Relaxed crystal structures

Gd3NbO7 (Cmcm), relaxed in r2SCAN+rVV10:
{"group": "Cmcm", "cell": {"a": 7.45, "b": 10.586, "c": 7.544}, "sites": [["Gd", "4a", 0, 0, 0], ["Gd", "8g", 0.2324, 0.268, 0.25], ["Nb", "4b", 0, 0.5, 0], ["O", "4c", 0, 0.136, 0.25], ["O", "4c", 0, 0.4356, 0.25], ["O", "4c", 0, 0.8708, 0.25], ["O", "16h", 0.1958, 0.3765, 0.5316]]}

La3TaO7 (Cmcm), relaxed in r2SCAN+rVV10:
{"group": "Cmcm", "cell": {"a": 7.697, "b": 11.042, "c": 7.808}, "sites": [["La", "4a", 0, 0, 0], ["La", "8g", 0.2343, 0.2664, 0.25], ["Ta", "4b", 0, 0.5, 0], ["O", "4c", 0, 0.1328, 0.25], ["O", "4c", 0, 0.4507, 0.25], ["O", "4c", 0, 0.8713, 0.25], ["O", "16h", 0.1891, 0.3788, 0.5267]]}

Ac3TaO7 (Cmcm), relaxed in r2SCAN+rVV10:
{"group": "Cmcm", "cell": {"a": 7.907, "b": 11.387, "c": 8.001}, "sites": [["Ac", "4a", 0, 0, 0], ["Ac", "8g", 0.2347, 0.2657, 0.25], ["Ta", "4b", 0, 0.5, 0], ["O", "4c", 0, 0.1307, 0.25], ["O", "4c", 0, 0.4574, 0.25], ["O", "4c", 0, 0.8705, 0.25], ["O", "16h", 0.1839, 0.381, 0.5243]]}

La3PaO7 (Cmcm), relaxed in r2SCAN+rVV10:
{"group": "Cmcm", "cell": {"a": 7.891, "b": 11.286, "c": 8.042}, "sites": [["La", "4a", 0, 0, 0], ["La", "8g", 0.2344, 0.2634, 0.25], ["Pa", "4b", 0, 0.5, 0], ["O", "4c", 0, 0.1339, 0.25], ["O", "4c", 0, 0.4169, 0.25], ["O", "4c", 0, 0.8699, 0.25], ["O", "16h", 0.2052, 0.377, 0.5279]]}

La2ThHfO7 (Cmcm), relaxed in r2SCAN+rVV10:
{"group": "Cmcm", "cell": {"a": 7.534, "b": 11.142, "c": 7.853}, "sites": [["Th", "4a", 0, 0, 0], ["La", "8g", 0.232, 0.2653, 0.25], ["Hf", "4b", 0, 0.5, 0], ["O", "4c", 0, 0.121, 0.25], ["O", "4c", 0, 0.4355, 0.25], ["O", "4c", 0, 0.8779, 0.25], ["O", "16h", 0.2134, 0.3794, 0.5248]]}

La2BiTaO7 (Cmcm), relaxed in r2SCAN+rVV10:
{"group": "Cmcm", "cell": {"a": 7.753, "b": 10.97, "c": 7.733}, "sites": [["Bi", "4a", 0, 0, 0], ["La", "8g", 0.2336, 0.2685, 0.25], ["Ta", "4b", 0, 0.5, 0], ["O", "4c", 0, 0.1322, 0.25], ["O", "4c", 0, 0.4479, 0.25], ["O", "4c", 0, 0.8731, 0.25], ["O", "16h", 0.1871, 0.3783, 0.5289]]}

Cm3TaO7 (Cmcm), relaxed in r2SCAN+rVV10:
{"group": "Cmcm", "cell": {"a": 7.559, "b": 10.764, "c": 7.643}, "sites": [["Cm", "4a", 0, 0, 0], ["Cm", "8g", 0.2326, 0.268, 0.25], ["Ta", "4b", 0, 0.5, 0], ["O", "4c", 0, 0.1342, 0.25], ["O", "4c", 0, 0.4418, 0.25], ["O", "4c", 0, 0.87, 0.25], ["O", "16h", 0.1925, 0.3774, 0.5313]]}

Li6ZnO4 (Cmcm), relaxed in r2SCAN:
{"group": "Cmcm", "cell": {"a": 6.564, "b": 9.145, "c": 6.627}, "sites": [["O", "4a", 0, 0, 0], ["O", "8g", 0.2335, 0.2585, 0.25], ["O", "4b", 0, 0.5, 0], ["Li", "4c", 0, 0.1159, 0.25], ["Zn", "4c", 0, 0.3927, 0.25], ["Li", "4c", 0, 0.8544, 0.25], ["Li", "16h", 0.2426, 0.3745, 0.5278]]}

Li6MgTe4 (Cmcm), relaxed in r2SCAN:
{"group": "Cmcm", "cell": {"a": 9.269, "b": 12.999, "c": 9.292}, "sites": [["Te", "4a", 0, 0, 0], ["Te", "8g", 0.2418, 0.2586, 0.25], ["Te", "4b", 0, 0.5, 0], ["Li", "4c", 0, 0.1247, 0.25], ["Mg", "4c", 0, 0.3847, 0.25], ["Li", "4c", 0, 0.8721, 0.25], ["Li", "16h", 0.2479, 0.3746, 0.5128]]}

Li6MgTe4 (Cmcm), relaxed in r2SCAN+rVV10:
{"group": "Cmcm", "cell": {"a": 9.215, "b": 12.928, "c": 9.251}, "sites": [["Te", "4a", 0, 0, 0], ["Te", "8g", 0.2432, 0.2579, 0.25], ["Te", "4b", 0, 0.5, 0], ["Li", "4c", 0, 0.1245, 0.25], ["Mg", "4c", 0, 0.3843, 0.25], ["Li", "4c", 0, 0.8723, 0.25], ["Li", "16h", 0.2479, 0.3747, 0.5125]]}

Li6MgO4 (Cmcm), relaxed in r2SCAN:
{"group": "Cmcm", "cell": {"a": 6.587, "b": 9.089, "c": 6.659}, "sites": [["O", "4a", 0, 0, 0], ["O", "8g", 0.2291, 0.261, 0.25], ["O", "4b", 0, 0.5, 0], ["Li", "4c", 0, 0.1148, 0.25], ["Mg", "4c", 0, 0.3965, 0.25], ["Li", "4c", 0, 0.8507, 0.25], ["Li", "16h", 0.2451, 0.3736, 0.5297]]}

NaLi5MgTe4 (Cmcm), relaxed in r2SCAN+rVV10:
{"group": "Cmcm", "cell": {"a": 9.666, "b": 12.922, "c": 9.326}, "sites": [["Te", "4a", 0, 0, 0], ["Te", "8g", 0.2251, 0.2532, 0.25], ["Te", "4b", 0, 0.5, 0], ["Li", "4c", 0, 0.1181, 0.25], ["Mg", "4c", 0, 0.3845, 0.25], ["Na", "4c", 0, 0.8501, 0.25], ["Li", "16h", 0.2488, 0.3764, 0.5112]]}

Li6MgTe4 (P42/nmc), relaxed in r2SCAN+rVV10:
{"group": "P4_2/nmc", "origin": 1, "cell": {"a": 9.17, "c": 6.563}, "sites": [["Mg", "2a", 0, 0, 0], ["Li", "4d", 0, 0.5, -0.0222], ["Li", "8f", 0.267, 0.267, 0], ["Te", "8g", 0, 0.2556, 0.227]]}

Li6MgTe4 (R-3m), relaxed in r2SCAN+rVV10:
{"group": "R-3m", "cell": {"a": 4.481, "c": 43.827}, "sites": [["Mg", "3a", 0, 0, 0], ["Te", "6c", 0, 0, 0.3704], ["Te", "6c", 0, 0, 0.2098], ["Li", "6c", 0, 0, 0.2736], ["Li", "6c", 0, 0, 0.4347], ["Li", "6c", 0, 0, 0.1456]]}

Li6MgTe4 (Fd-3m), relaxed in r2SCAN+rVV10:
{"group": "Fd-3m", "origin": 2, "cell": {"a": 13.014}, "sites": [["Li", "48f", 0.3817, 0.125, 0.125], ["Mg", "8a", 0.125, 0.125, 0.125], ["Te", "32e", 0.2485, 0.2485, 0.2485]]}
